Relaxed point defects in RbLaSe2 (R-3m)

Each is one defect in a periodic cell, named by the atoms that it adds and removes. Nearby atoms may have rearranged, and its site needn't be the most stable one. Unless it was free, the lattice is the bulk crystal's, which may come from another functional.

One Se vacancy (La12Rb12Se23, charge +2), relaxed in r2SCAN+rVV10:
47
Lattice="-8.8808 2.5637 -7.8789 -2.2202 -8.9728 -7.8789 -11.101 1.2818 7.8789" pbc="T T T"
Rb -11.098 -6.406 -15.753
La -11.096 -3.61 -11.992
Se -6.721 -6.45 -10.218
Se -13.264 -2.603 -10.214
Se -8.944 -2.597 -10.218
Rb -17.755 -5.103 -7.903
Rb -4.464 -5.139 -7.898
Rb -11.082 -1.273 -7.886
Rb -6.683 -1.295 -7.896
Rb -13.408 -5.076 -7.802
Rb -8.793 -5.079 -7.792
Se -8.868 -7.699 -5.557
Se -11.104 -3.828 -5.558
Se -13.409 -0.048 -5.616
Se -4.374 -7.724 -5.473
Se -20.046 -3.88 -5.478
Se -15.568 -3.854 -5.526
Se -6.63 -3.827 -5.517
Se -8.879 0.076 -5.473
La -11.314 1.161 -4.121
La -6.454 1.17 -4.115
La -15.495 -6.411 -3.915
La -11.073 -6.391 -3.947
La -6.657 -6.413 -3.936
La -17.775 -2.574 -3.916
La -13.354 -2.601 -3.919
La -8.882 -2.558 -3.938
La -4.438 -2.561 -3.89
La -15.589 1.279 -3.914
Se -11.095 -1.222 -2.359
Se -13.265 2.541 -2.356
Se -13.308 -5.131 -2.319
Se -8.863 -5.117 -2.341
Se -15.559 -1.29 -2.327
Se -2.215 -1.277 -2.321
Se -6.668 -1.21 -2.335
Se -17.76 2.58 -2.316
Rb -13.302 0.012 -0.052
Rb -6.693 -3.864 -0.023
Rb -11.077 -3.849 -0.024
Rb -4.425 0.015 -0.006
Rb -8.88 -0.099 0.077
Se -13.321 -2.474 2.266
Se -15.465 1.239 2.265
Se -11.084 1.292 2.321
Se -8.901 -2.581 2.356
La -11.081 -1.24 3.966

One Se vacancy (La12Rb12Se23, charge +1, atomic moments summing to 0.2 μB), relaxed in r2SCAN+rVV10:
47
Lattice="-8.8808 2.5637 -7.8789 -2.2202 -8.9728 -7.8789 -11.101 1.2818 7.8789" pbc="T T T"
La -11.096 -3.761 -11.894
Se -6.691 -6.424 -10.219
Se -13.294 -2.587 -10.211
Se -8.91 -2.58 -10.22
Rb -17.755 -5.116 -7.895
Rb -13.332 -5.12 -7.866
Rb -8.868 -5.12 -7.863
Rb -4.455 -5.133 -7.892
Rb -11.093 -1.277 -7.887
Rb -6.674 -1.29 -7.892
Se -8.876 -7.693 -5.557
Se -15.543 -3.85 -5.55
Se -11.103 -3.839 -5.557
Se -13.33 -0.004 -5.562
Se -4.413 -7.703 -5.521
Se -20.006 -3.858 -5.528
Se -6.653 -3.84 -5.545
Se -8.879 0.031 -5.521
La -11.178 1.238 -4.012
La -6.583 1.244 -4.018
La -15.52 -6.404 -3.931
La -11.087 -6.4 -3.943
La -6.66 -6.409 -3.941
La -17.765 -2.565 -3.941
La -13.332 -2.58 -3.931
La -8.88 -2.563 -3.943
La -4.444 -2.565 -3.92
La -15.561 1.283 -3.931
Se -13.316 -5.128 -2.326
Se -8.872 -5.122 -2.334
Se -15.552 -1.286 -2.334
Se -11.097 -1.251 -2.342
Se -2.217 -1.278 -2.333
Se -6.668 -1.246 -2.332
Se -17.76 2.569 -2.326
Se -13.292 2.553 -2.341
Rb -13.32 -7.689 -0.001
Rb -11.089 -3.842 -0.015
Rb -6.665 -3.847 -0.01
Rb -13.322 0.001 -0.017
Rb -8.88 -0.012 0.015
Rb -4.433 0.008 -0.007
Se -13.328 -2.555 2.321
Se -8.886 -2.56 2.33
Se -15.537 1.272 2.32
Se -11.095 1.288 2.323
La -11.089 -1.262 3.947

One La vacancy (La11Rb12Se24, charge -3), relaxed in r2SCAN+rVV10:
47
Lattice="-8.8808 2.5637 -7.8789 -2.2202 -8.9728 -7.8789 -11.101 1.2818 7.8789" pbc="T T T"
La -11.101 -3.845 -11.824
Se -11.1 -6.415 -10.197
Se -6.695 -6.404 -10.223
Se -13.275 -2.565 -10.209
Se -8.892 -2.603 -10.224
Rb -17.817 -5.106 -7.971
Rb -4.532 -5.118 -7.867
Rb -6.694 -1.372 -7.868
Rb -11.065 -1.199 -7.898
Rb -13.262 -5.157 -7.795
Rb -8.95 -5.172 -7.787
Rb -15.431 -1.225 -7.85
Se -8.675 -7.796 -5.644
Se -19.98 -3.849 -5.573
Se -15.559 -3.841 -5.599
Se -11.086 -3.622 -5.643
Se -4.403 -7.701 -5.541
Se -6.661 -3.849 -5.539
Se -13.301 0.004 -5.505
Se -8.866 0.032 -5.539
La -15.447 -6.404 -3.97
La -17.759 -2.565 -3.951
La -6.756 -6.425 -3.916
La -13.271 -2.653 -3.94
La -8.938 -2.646 -3.918
La -4.437 -2.565 -3.944
La -11.105 1.275 -3.936
La -6.653 1.275 -3.943
La -15.586 1.359 -3.944
Se -15.559 -1.299 -2.383
Se -11.096 -1.264 -2.285
Se -6.636 -1.251 -2.329
Se -2.214 -1.285 -2.346
Se -13.299 2.551 -2.285
Se -13.526 -5.034 -2.243
Se -8.666 -5.008 -2.214
Se -17.775 2.333 -2.245
Rb -13.249 -7.654 -0.098
Rb -11.105 -3.911 -0.093
Rb -13.428 -0.066 -0.038
Rb -4.345 -0.018 -0.02
Rb -8.872 0.056 0.085
Se -11.313 1.155 2.206
Se -13.344 -2.603 2.318
Se -8.881 -2.589 2.278
Se -15.584 1.276 2.317
La -11.042 -1.21 3.909

One La vacancy (La11Rb12Se24, charge -2, atomic moments summing to 0.6 μB), relaxed in r2SCAN+rVV10:
47
Lattice="-8.8808 2.5637 -7.8789 -2.2202 -8.9728 -7.8789 -11.101 1.2818 7.8789" pbc="T T T"
La -11.098 -3.849 -11.824
Se -11.096 -6.413 -10.197
Se -6.682 -6.409 -10.221
Se -13.283 -2.566 -10.209
Se -8.887 -2.59 -10.224
Rb -17.802 -5.109 -7.951
Rb -4.529 -5.121 -7.858
Rb -6.695 -1.365 -7.857
Rb -15.448 -1.232 -7.851
Rb -11.064 -1.208 -7.909
Rb -13.278 -5.154 -7.815
Rb -8.937 -5.166 -7.806
Se -8.696 -7.796 -5.638
Se -19.984 -3.852 -5.572
Se -15.553 -3.837 -5.591
Se -11.095 -3.646 -5.633
Se -4.414 -7.698 -5.543
Se -6.665 -3.853 -5.533
Se -13.295 0.007 -5.525
Se -8.871 0.018 -5.538
La -15.476 -6.408 -3.981
La -17.767 -2.573 -3.956
La -6.726 -6.423 -3.906
La -13.291 -2.619 -3.941
La -8.917 -2.625 -3.902
La -4.436 -2.563 -3.943
La -15.567 1.33 -3.945
La -11.098 1.282 -3.931
La -6.655 1.279 -3.943
Se -15.566 -1.298 -2.365
Se -13.504 -5.031 -2.251
Se -11.102 -1.267 -2.295
Se -6.638 -1.255 -2.326
Se -2.209 -1.282 -2.349
Se -17.766 2.355 -2.256
Se -13.307 2.547 -2.293
Se -8.694 -5.027 -2.225
Rb -13.262 -7.66 -0.081
Rb -11.1 -3.898 -0.073
Rb -13.412 -0.06 -0.035
Rb -4.348 -0.015 -0.03
Rb -8.877 0.043 0.065
Se -11.283 1.173 2.217
Se -13.343 -2.6 2.317
Se -8.875 -2.585 2.289
Se -15.578 1.277 2.316
La -11.065 -1.232 3.894

One interstitial Se atom (La12Rb12Se25, charge -2), relaxed in r2SCAN+rVV10:
49
Lattice="-8.8808 2.5637 -7.8789 -2.2202 -8.9728 -7.8789 -11.101 1.2818 7.8789" pbc="T T T"
Rb -11.051 -6.383 -15.688
La -11.11 -3.906 -11.665
Se -6.652 -6.405 -10.165
Se -8.873 -2.559 -10.169
Se -13.322 -2.52 -10.162
Se -11.231 -6.485 -10.074
Rb -4.454 -5.179 -7.892
Rb -17.793 -5.095 -7.858
Rb -15.497 -1.257 -7.855
Rb -6.713 -1.269 -7.893
Rb -13.355 -5.073 -7.848
Rb -8.906 -5.141 -7.841
Rb -11.091 -1.288 -7.845
Se -15.564 -3.853 -5.562
Se -6.631 -3.828 -5.592
Se -8.816 -7.668 -5.521
Se -4.451 -7.737 -5.512
Se -20.008 -3.86 -5.476
Se -11.05 -3.803 -5.52
Se -13.349 -0.015 -5.521
Se -8.927 0.014 -5.511
La -15.54 -6.518 -4.021
La -13.326 -2.625 -3.971
La -4.322 -2.494 -4.029
La -15.597 1.307 -3.968
La -6.607 -6.359 -3.943
La -17.818 -2.597 -3.94
La -8.809 -2.545 -3.946
La -11.118 1.273 -3.943
La -11.014 -6.36 -3.801
La -6.715 1.304 -3.784
Se -11.058 -1.352 -2.373
Se -15.603 -1.319 -2.408
Se -13.361 2.634 -2.371
Se -13.327 -5.119 -2.306
Se -8.752 -5.054 -2.266
Se -6.624 -1.305 -2.283
Se -17.757 2.552 -2.305
Se -2.191 -1.266 -2.061
Rb -13.345 -0.018 -0.539
Rb -11.088 -3.887 0.02
Rb -8.848 -0.057 0.032
Rb -4.439 0.011 0.034
Se -13.341 -3.053 2.297
Se -8.898 -2.58 2.32
Se -15.979 1.51 2.295
Se -10.643 1.545 2.302
Se -13.298 0.018 2.41
La -11.198 -1.22 3.856

One interstitial Se atom (La12Rb12Se25, charge -1, atomic moments summing to 0.6 μB), relaxed in r2SCAN+rVV10:
49
Lattice="-8.8808 2.5637 -7.8789 -2.2202 -8.9728 -7.8789 -11.101 1.2818 7.8789" pbc="T T T"
La -11.106 -3.879 -11.705
Se -13.317 -2.543 -10.166
Se -8.88 -2.535 -10.185
Se -11.229 -6.444 -10.073
Se -6.67 -6.374 -10.127
Rb -17.762 -5.138 -7.868
Rb -6.687 -1.294 -7.914
Rb -22.143 -5.117 -7.816
Rb -13.381 -5.136 -7.827
Rb -8.89 -5.115 -7.836
Rb -15.519 -1.281 -7.847
Rb -11.083 -1.3 -7.847
Se -6.581 -3.839 -5.581
Se -8.831 -7.674 -5.531
Se -4.425 -7.706 -5.529
Se -20 -3.883 -5.479
Se -15.569 -3.87 -5.539
Se -11.063 -3.848 -5.54
Se -13.335 -0.013 -5.538
Se -8.877 0.004 -5.516
La -13.312 -2.614 -3.995
La -8.79 -2.583 -3.977
La -4.358 -2.511 -3.951
La -15.598 1.295 -3.973
La -11.097 1.272 -3.982
La -15.555 -6.416 -3.882
La -6.617 -6.385 -3.942
La -17.822 -2.567 -3.941
La -11.016 -6.383 -3.831
La -6.763 1.325 -3.723
Se -10.998 -1.371 -2.439
Se -15.585 -1.32 -2.414
Se -13.338 2.586 -2.38
Se -13.295 -5.102 -2.297
Se -8.77 -5.096 -2.282
Se -6.633 -1.32 -2.272
Se -17.771 2.54 -2.314
Se -2.2 -1.268 -2.089
Rb -13.221 -0.14 -0.592
Rb -15.507 -3.855 0.005
Rb -11.052 -3.902 0.012
Rb -8.845 -0.059 0.023
Rb -4.438 0.013 0.047
Se -13.253 -2.884 2.319
Se -8.924 -2.563 2.333
Se -13.596 0.301 2.312
Se -10.738 1.39 2.353
Se -15.988 1.485 2.365
La -11.231 -1.202 3.865

One interstitial Rb atom (La12Rb13Se24, charge +1), relaxed in r2SCAN+rVV10:
49
Lattice="-8.8808 2.5637 -7.8789 -2.2202 -8.9728 -7.8789 -11.101 1.2818 7.8789" pbc="T T T"
La -11.108 -3.88 -11.785
Se -11.127 -6.427 -10.167
Se -6.683 -6.418 -10.231
Se -13.323 -2.576 -10.165
Se -8.898 -2.582 -10.233
Rb -7.131 -1.024 -7.951
Rb -4.45 -5.661 -7.95
Rb -22.18 -5.115 -7.857
Rb -17.77 -5.125 -7.871
Rb -13.29 -5.081 -7.855
Rb -8.871 -5.123 -7.881
Rb -15.568 -1.297 -7.842
Rb -11.139 -1.289 -7.849
Se -8.853 -7.662 -5.562
Se -20.02 -3.868 -5.553
Se -15.542 -3.872 -5.56
Se -11.06 -3.838 -5.562
Se -13.32 -0.001 -5.557
Se -4.451 -7.745 -5.48
Se -6.66 -3.847 -5.501
Se -8.932 0.018 -5.48
La -17.794 -2.584 -3.996
La -13.296 -2.579 -3.987
La -15.54 1.308 -3.987
La -15.529 -6.402 -3.944
La -11.043 -6.378 -3.927
La -6.672 -6.412 -3.906
La -8.886 -2.574 -3.908
La -11.133 1.263 -3.904
La -6.691 1.291 -3.906
La -4.431 -2.555 -3.743
Se -15.553 -1.291 -2.522
Se -13.292 -5.129 -2.35
Se -8.861 -5.116 -2.293
Se -11.094 -1.322 -2.324
Se -6.674 -1.278 -2.285
Se -2.18 -1.26 -2.273
Se -17.746 2.587 -2.349
Se -13.351 2.586 -2.322
Rb -12.835 0.277 -0.06
Rb -11.102 -3.857 0.01
Rb -8.825 0.001 0.025
Rb -4.464 -0.03 0.031
Rb -15.525 -1.269 0.542
Se -8.904 -2.551 2.321
Se -13.31 -2.585 2.382
Se -15.552 1.304 2.379
Se -11.034 1.32 2.393
La -11.088 -1.274 3.936

One interstitial La atom (La13Rb12Se24, charge +3), loosely relaxed in r2SCAN+rVV10:
49
Lattice="-8.8808 2.5637 -7.8789 -2.2202 -8.9728 -7.8789 -11.101 1.2818 7.8789" pbc="T T T"
La -11.126 -3.928 -11.813
Se -6.706 -6.496 -10.291
Se -8.975 -2.561 -10.29
Se -11.137 -6.435 -10.204
Se -13.32 -2.606 -10.178
Rb -4.483 -5.777 -8.045
Rb -7.238 -0.991 -8.044
Rb -22.149 -5.097 -7.857
Rb -17.752 -5.077 -7.896
Rb -8.898 -5.138 -7.919
Rb -13.295 -5.06 -7.843
Rb -15.596 -1.315 -7.811
Rb -11.169 -1.29 -7.822
Se -8.84 -7.683 -5.556
Se -11.074 -3.815 -5.555
Se -6.531 -3.771 -5.649
Se -4.454 -7.75 -5.506
Se -19.993 -3.854 -5.548
Se -15.551 -3.832 -5.484
Se -13.383 -0.037 -5.497
Se -8.939 0.018 -5.505
La -15.485 -6.393 -3.956
La -11.019 -6.362 -3.949
La -6.663 -6.438 -3.934
La -17.831 -2.606 -3.939
La -13.272 -2.589 -3.938
La -8.906 -2.553 -3.933
La -15.536 1.336 -3.942
La -11.152 1.255 -3.936
La -6.739 1.297 -3.935
La -4.41 -2.544 -3.514
Se -13.278 -5.15 -2.369
Se -8.812 -5.089 -2.358
Se -17.758 2.611 -2.371
Se -11.053 -1.328 -2.342
Se -6.698 -1.262 -2.298
Se -2.14 -1.237 -2.261
Se -13.336 2.628 -2.341
Se -15.561 -1.293 -2.132
Rb -12.741 0.336 -0.147
Rb -11.051 -3.864 -0.016
Rb -8.809 -0.011 0.037
Rb -4.481 -0.058 0.056
La -15.517 -1.273 0.763
Se -13.419 -2.514 2.238
Se -15.542 1.166 2.232
Se -8.874 -2.579 2.395
Se -11.028 1.326 2.379
La -11.057 -1.24 3.921

One interstitial La atom (La13Rb12Se24, charge +2, atomic moments summing to 0.6 μB), loosely relaxed in r2SCAN+rVV10:
49
Lattice="-8.8808 2.5637 -7.8789 -2.2202 -8.9728 -7.8789 -11.101 1.2818 7.8789" pbc="T T T"
La -11.14 -3.904 -11.814
Se -6.706 -6.482 -10.279
Se -8.96 -2.57 -10.278
Se -11.136 -6.432 -10.202
Se -13.327 -2.628 -10.165
Rb -4.48 -5.75 -8.04
Rb -7.213 -1 -8.038
Rb -22.143 -5.094 -7.852
Rb -17.753 -5.069 -7.896
Rb -8.914 -5.147 -7.92
Rb -13.292 -5.065 -7.844
Rb -15.566 -1.296 -7.837
Rb -11.189 -1.279 -7.849
Se -6.611 -3.816 -5.656
Se -4.457 -7.754 -5.521
Se -8.837 -7.69 -5.548
Se -19.985 -3.849 -5.536
Se -15.545 -3.827 -5.496
Se -11.078 -3.809 -5.546
Se -13.374 -0.03 -5.487
Se -8.945 0.017 -5.519
La -15.497 -6.402 -3.962
La -11.029 -6.369 -3.954
La -6.646 -6.423 -3.932
La -17.813 -2.599 -3.938
La -13.292 -2.591 -3.924
La -8.883 -2.547 -3.932
La -15.551 1.322 -3.927
La -11.132 1.266 -3.937
La -6.729 1.276 -3.935
La -4.405 -2.545 -3.617
Se -13.279 -5.157 -2.363
Se -8.826 -5.097 -2.357
Se -17.765 2.614 -2.364
Se -11.059 -1.32 -2.344
Se -6.718 -1.255 -2.285
Se -2.113 -1.22 -2.264
Se -13.333 2.618 -2.343
Se -15.541 -1.283 -2.121
Rb -12.777 0.315 -0.139
Rb -11.046 -3.869 -0.017
Rb -4.481 -0.08 0.03
Rb -8.813 -0.009 0.036
La -15.529 -1.279 0.871
Se -13.353 -2.559 2.24
Se -15.55 1.249 2.235
Se -8.868 -2.582 2.386
Se -11.031 1.323 2.364
La -11.074 -1.246 3.916

Se in place of one Rb atom (La12Rb11Se25, charge +1), relaxed in r2SCAN+rVV10:
48
Lattice="-8.8808 2.5637 -7.8789 -2.2202 -8.9728 -7.8789 -11.101 1.2818 7.8789" pbc="T T T"
La -11.09 -3.767 -11.781
Se -11.109 -6.398 -10.26
Se -6.736 -6.385 -10.281
Se -13.325 -2.599 -10.247
Se -8.867 -2.583 -10.24
Rb -17.793 -5.226 -7.941
Rb -13.333 -5.132 -7.895
Rb -8.909 -5.127 -7.904
Rb -15.519 -1.332 -7.864
Rb -11.038 -1.211 -7.891
Rb -6.728 -1.186 -7.888
Se -2.191 -7.725 -7.034
Se -4.211 -7.883 -5.713
Se -20.168 -4.056 -5.688
Se -8.823 -7.681 -5.597
Se -15.604 -3.873 -5.552
Se -11.123 -3.88 -5.564
Se -6.663 -3.885 -5.583
Se -13.287 -0.042 -5.559
Se -8.876 -0.07 -5.492
La -13.328 -2.618 -3.967
La -8.903 -2.629 -3.961
La -4.423 -2.571 -3.974
La -15.52 1.291 -4.006
La -15.569 -6.453 -3.928
La -11.127 -6.453 -3.945
La -6.743 -6.356 -3.913
La -17.687 -2.497 -3.903
La -11.063 1.112 -3.885
La -6.694 1.109 -3.862
Se -2.241 -1.306 -2.376
Se -17.718 2.534 -2.406
Se -13.253 2.576 -2.436
Se -13.335 -5.171 -2.338
Se -8.868 -5.184 -2.315
Se -11.12 -1.368 -2.302
Se -6.674 -1.386 -2.301
Se -15.546 -1.273 -2.346
Rb -4.383 -0.056 -0.062
Rb -15.538 -3.82 -0.044
Rb -11.107 -3.847 -0.013
Rb -13.341 0.014 -0.004
Rb -8.882 -0.006 0.007
Se -13.309 -2.569 2.32
Se -8.886 -2.594 2.303
Se -15.577 1.272 2.323
Se -11.116 1.287 2.307
La -11.099 -1.245 3.949

Se in place of one Rb atom (La12Rb11Se25, charge +3), relaxed in r2SCAN+rVV10:
48
Lattice="-8.8808 2.5637 -7.8789 -2.2202 -8.9728 -7.8789 -11.101 1.2818 7.8789" pbc="T T T"
La -11.121 -3.883 -11.848
Se -11.105 -6.411 -10.202
Se -6.631 -6.449 -10.236
Se -13.322 -2.525 -10.211
Se -8.898 -2.514 -10.236
Rb -13.338 -5.135 -7.904
Rb -8.899 -5.136 -7.922
Rb -11.053 -1.311 -7.856
Rb -4.505 -5.169 -7.831
Rb -17.78 -5.096 -7.814
Rb -6.727 -1.317 -7.83
Se -13.317 0.002 -5.603
Se -8.897 -7.752 -5.531
Se -4.475 -7.698 -5.531
Se -6.752 -3.897 -5.548
Se -19.983 -3.841 -5.547
Se -15.501 -3.825 -5.511
Se -11.164 -3.825 -5.526
Se -8.912 -0.023 -5.532
La -15.668 -6.366 -4.109
La -11.004 -6.354 -4.11
La -4.642 -2.679 -4.042
La -13.323 -2.413 -4.01
La -15.412 1.209 -4.014
La -6.708 1.287 -3.977
La -6.662 -6.46 -3.882
La -17.801 -2.586 -3.911
La -8.923 -2.537 -3.881
La -11.054 1.314 -3.937
Se -8.96 -5.171 -2.335
Se -15.527 -1.271 -2.342
Se -11.172 -1.313 -2.31
Se -6.627 -1.296 -2.333
Se -13.389 2.521 -2.309
Se -13.326 -5.522 -2.064
Se -18.103 2.753 -2.061
Se -1.859 -1.072 -2.037
Rb -6.698 -3.866 -0.04
Rb -13.329 0 0.001
Rb -8.897 -0.008 -0.026
Rb -4.442 0.056 0.023
Rb -11.084 -3.874 0.064
Se -13.386 -2.533 2.341
Se -15.548 1.212 2.342
Se -8.845 -2.537 2.367
Se -11.111 1.279 2.415
La -11.129 -1.409 3.768
Se -11.086 1.289 6.824

Se in place of one Rb atom (La12Rb11Se25, charge -1), loosely relaxed in r2SCAN+rVV10:
48
Lattice="-8.8808 2.5637 -7.8789 -2.2202 -8.9728 -7.8789 -11.101 1.2818 7.8789" pbc="T T T"
La -11.105 -3.859 -11.786
Se -6.653 -6.43 -10.156
Se -13.337 -2.567 -10.16
Se -8.894 -2.555 -10.158
Se -11.117 -6.423 -10.148
Rb -13.364 -5.131 -7.857
Rb -8.901 -5.141 -7.86
Rb -15.575 -1.303 -7.856
Rb -11.041 -1.194 -7.862
Rb -4.489 -5.154 -7.78
Rb -17.938 -5.114 -7.843
Rb -6.71 -1.307 -7.782
Se -8.872 -7.711 -5.555
Se -11.115 -3.825 -5.556
Se -13.315 0.007 -5.573
Se -4.454 -7.683 -5.468
Se -15.574 -3.881 -5.526
Se -6.721 -3.881 -5.518
Se -8.884 -0.015 -5.463
Se -19.978 -3.844 -5.425
La -11.091 -6.403 -3.951
La -13.329 -2.521 -3.997
La -15.512 1.259 -3.988
La -15.519 -6.469 -3.857
La -6.663 -6.441 -3.888
La -17.77 -2.573 -3.884
La -8.906 -2.554 -3.889
La -4.478 -2.588 -3.942
La -11.083 1.298 -3.914
La -6.668 1.283 -3.907
Se -2.351 -1.365 -2.355
Se -8.884 -5.13 -2.308
Se -13.5 -4.873 -2.26
Se -15.544 -1.285 -2.3
Se -11.139 -1.29 -2.301
Se -6.669 -1.297 -2.283
Se -17.645 2.289 -2.259
Se -13.35 2.534 -2.294
Se -12.512 -7.203 -1.64
Rb -11.175 -4.008 0.033
Rb -13.352 -0.019 0.02
Rb -8.9 -0.042 0.024
Rb -4.332 0.006 0.018
Se -11.11 1.272 2.312
Se -13.314 -2.578 2.361
Se -8.924 -2.579 2.355
Se -15.547 1.291 2.362
La -11.137 -1.248 4.016

Se in place of one Rb atom (La12Rb11Se25, charge -3), relaxed in r2SCAN+rVV10:
48
Lattice="-8.8808 2.5637 -7.8789 -2.2202 -8.9728 -7.8789 -11.101 1.2818 7.8789" pbc="T T T"
La -11.108 -3.882 -11.803
Se -6.697 -6.433 -10.165
Se -13.32 -2.57 -10.159
Se -8.921 -2.586 -10.156
Se -11.146 -6.441 -10.15
Rb -4.407 -5.26 -7.854
Rb -17.889 -5.191 -7.879
Rb -11.008 -1.179 -7.892
Rb -6.745 -1.226 -7.853
Rb -8.936 -5.165 -7.815
Rb -13.332 -5.141 -7.824
Se -15.64 -3.818 -5.664
Se -13.273 0.037 -5.683
Se -6.684 -3.866 -5.566
Se -8.913 -7.677 -5.487
Se -4.48 -7.691 -5.457
Se -11.104 -3.883 -5.495
Se -8.9 -0.035 -5.466
Se -19.948 -3.824 -5.309
La -13.348 -2.522 -4.072
La -15.525 1.239 -4.058
La -15.589 -6.396 -3.986
La -6.711 -6.433 -3.908
La -17.755 -2.559 -3.882
La -8.924 -2.597 -3.917
La -4.47 -2.583 -3.926
La -11.106 1.275 -3.943
La -6.693 1.291 -3.933
La -11.279 -6.511 -3.375
Se -13.691 -4.841 -2.539
Se -17.7 2.1 -2.512
Se -2.274 -1.306 -2.421
Se -8.788 -5.071 -2.27
Se -15.515 -1.273 -2.314
Se -11.138 -1.276 -2.316
Se -6.666 -1.278 -2.286
Se -13.332 2.524 -2.31
Se -12.047 -6.944 -0.717
Rb -11.206 -3.919 0.001
Rb -6.654 -3.833 -0.011
Rb -13.354 -0.026 0.006
Rb -4.309 0.038 -0.013
Rb -8.896 -0.004 0.057
Se -8.914 -2.652 2.223
Se -13.386 -2.612 2.322
Se -15.617 1.241 2.315
Se -11.113 1.275 2.381
La -11.112 -1.325 3.911

Se in place of one Rb atom (La12Rb11Se25, charge +2, atomic moments summing to 0.6 μB), loosely relaxed in r2SCAN+rVV10:
48
Lattice="-8.8808 2.5637 -7.8789 -2.2202 -8.9728 -7.8789 -11.101 1.2818 7.8789" pbc="T T T"
La -11.119 -3.884 -11.824
Se -6.621 -6.452 -10.215
Se -11.108 -6.411 -10.173
Se -13.315 -2.513 -10.188
Se -8.9 -2.507 -10.217
Rb -13.338 -5.116 -7.896
Rb -8.885 -5.128 -7.898
Rb -4.491 -5.19 -7.813
Rb -17.827 -5.097 -7.81
Rb -11.048 -1.274 -7.827
Rb -6.741 -1.293 -7.812
Se -8.892 -7.728 -5.529
Se -4.483 -7.695 -5.478
Se -6.713 -3.874 -5.518
Se -19.976 -3.84 -5.489
Se -15.527 -3.818 -5.531
Se -11.142 -3.834 -5.526
Se -13.341 -0.01 -5.545
Se -8.908 -0.031 -5.475
La -15.649 -6.364 -4.101
La -11.042 -6.376 -4.071
La -4.571 -2.636 -4.005
La -13.328 -2.476 -3.97
La -15.471 1.237 -3.971
La -6.664 -6.448 -3.866
La -17.794 -2.582 -3.891
La -8.916 -2.548 -3.866
La -11.07 1.302 -3.91
La -6.703 1.289 -3.942
Se -8.961 -5.174 -2.319
Se -15.539 -1.278 -2.312
Se -11.164 -1.321 -2.287
Se -6.615 -1.299 -2.309
Se -13.389 2.531 -2.286
Se -13.361 -5.263 -2.191
Se -2.048 -1.179 -2.166
Se -17.895 2.597 -2.188
Rb -6.69 -3.86 -0.016
Rb -13.343 -0.01 0.004
Rb -8.882 -0.016 -0.016
Rb -11.11 -3.916 0.069
Rb -4.408 0.043 0.053
Se -13.374 -2.556 2.335
Se -8.853 -2.562 2.349
Se -15.564 1.236 2.334
Se -11.112 1.279 2.354
La -11.118 -1.392 3.778
Se -11.089 1.289 6.369

Se in place of one Rb atom (La12Rb11Se25, charge -2, atomic moments summing to 0.7 μB), relaxed in r2SCAN+rVV10:
48
Lattice="-8.8808 2.5637 -7.8789 -2.2202 -8.9728 -7.8789 -11.101 1.2818 7.8789" pbc="T T T"
La -11.111 -3.864 -11.797
Se -11.127 -6.428 -10.154
Se -6.683 -6.419 -10.158
Se -13.328 -2.565 -10.16
Se -8.9 -2.579 -10.158
Rb -17.985 -5.144 -7.88
Rb -15.556 -1.29 -7.872
Rb -11.011 -1.198 -7.88
Rb -8.922 -5.154 -7.829
Rb -4.451 -5.179 -7.828
Rb -13.348 -5.142 -7.836
Rb -6.709 -1.266 -7.828
Se -13.265 0.033 -5.659
Se -15.611 -3.862 -5.602
Se -8.915 -7.673 -5.505
Se -4.465 -7.68 -5.466
Se -11.102 -3.886 -5.506
Se -6.699 -3.866 -5.54
Se -8.882 -0.025 -5.468
Se -19.969 -3.837 -5.381
La -13.331 -2.507 -4.048
La -15.496 1.241 -4.047
La -15.551 -6.413 -3.892
La -6.689 -6.432 -3.898
La -17.754 -2.561 -3.894
La -8.915 -2.575 -3.899
La -4.466 -2.58 -3.933
La -11.09 1.285 -3.932
La -6.678 1.282 -3.919
La -11.214 -6.477 -3.652
Se -13.576 -4.809 -2.41
Se -2.303 -1.331 -2.385
Se -17.614 2.181 -2.411
Se -8.841 -5.104 -2.28
Se -15.528 -1.276 -2.326
Se -11.133 -1.284 -2.302
Se -6.664 -1.288 -2.282
Se -13.338 2.536 -2.304
Se -12.359 -7.137 -1.105
Rb -11.228 -4.028 -0.004
Rb -13.351 -0.016 0.01
Rb -8.905 -0.02 0.045
Rb -4.32 0.035 -0.001
Se -13.337 -2.589 2.343
Se -8.93 -2.62 2.277
Se -15.57 1.279 2.343
Se -11.115 1.275 2.376
La -11.108 -1.288 3.985

Se in place of one La atom (La11Rb12Se25, charge +1), relaxed in r2SCAN+rVV10:
48
Lattice="-8.8808 2.5637 -7.8789 -2.2202 -8.9728 -7.8789 -11.101 1.2818 7.8789" pbc="T T T"
La -11.099 -3.837 -11.823
Se -11.098 -6.41 -10.235
Se -6.624 -6.423 -10.201
Se -13.359 -2.574 -10.219
Se -8.87 -2.531 -10.201
Rb -22.195 -5.126 -7.876
Rb -17.764 -5.115 -7.879
Rb -13.313 -5.14 -7.887
Rb -8.886 -5.132 -7.887
Rb -11.119 -1.332 -7.88
Se -4.476 -7.674 -5.555
Se -6.657 -3.846 -5.561
Se -13.342 -0.015 -5.577
Se -8.883 -0.037 -5.557
Se -19.983 -3.849 -5.536
Se -15.534 -3.845 -5.537
Se -9.122 -7.576 -5.427
Se -11.119 -4.109 -5.428
La -8.899 -2.596 -3.951
La -11.101 1.281 -3.959
La -15.512 -6.408 -3.932
Se -11.098 -6.416 -3.946
La -6.698 -6.41 -3.943
La -17.765 -2.571 -3.932
La -13.313 -2.572 -3.941
La -4.435 -2.561 -3.946
La -15.538 1.286 -3.944
La -6.65 1.274 -3.943
Se -13.087 -5.245 -2.458
Se -9.105 -5.257 -2.449
Se -15.522 -1.272 -2.314
Se -11.102 -1.284 -2.346
Se -6.687 -1.315 -2.34
Se -2.216 -1.283 -2.321
Se -13.322 2.56 -2.346
Rb -15.486 -3.853 -0.005
Rb -11.091 -3.858 0.001
Rb -6.726 -3.887 -0.022
Rb -17.737 0.045 -0.003
Rb -13.256 0.034 0.009
Rb -8.887 0.007 -0.01
Rb -4.49 0.005 -0.002
Se -8.873 -2.562 2.343
Se -13.289 -2.534 2.327
Se -15.497 1.292 2.327
Se -10.861 1.416 2.459
La -11.084 -1.262 3.948
Se -8.862 0.262 5.417
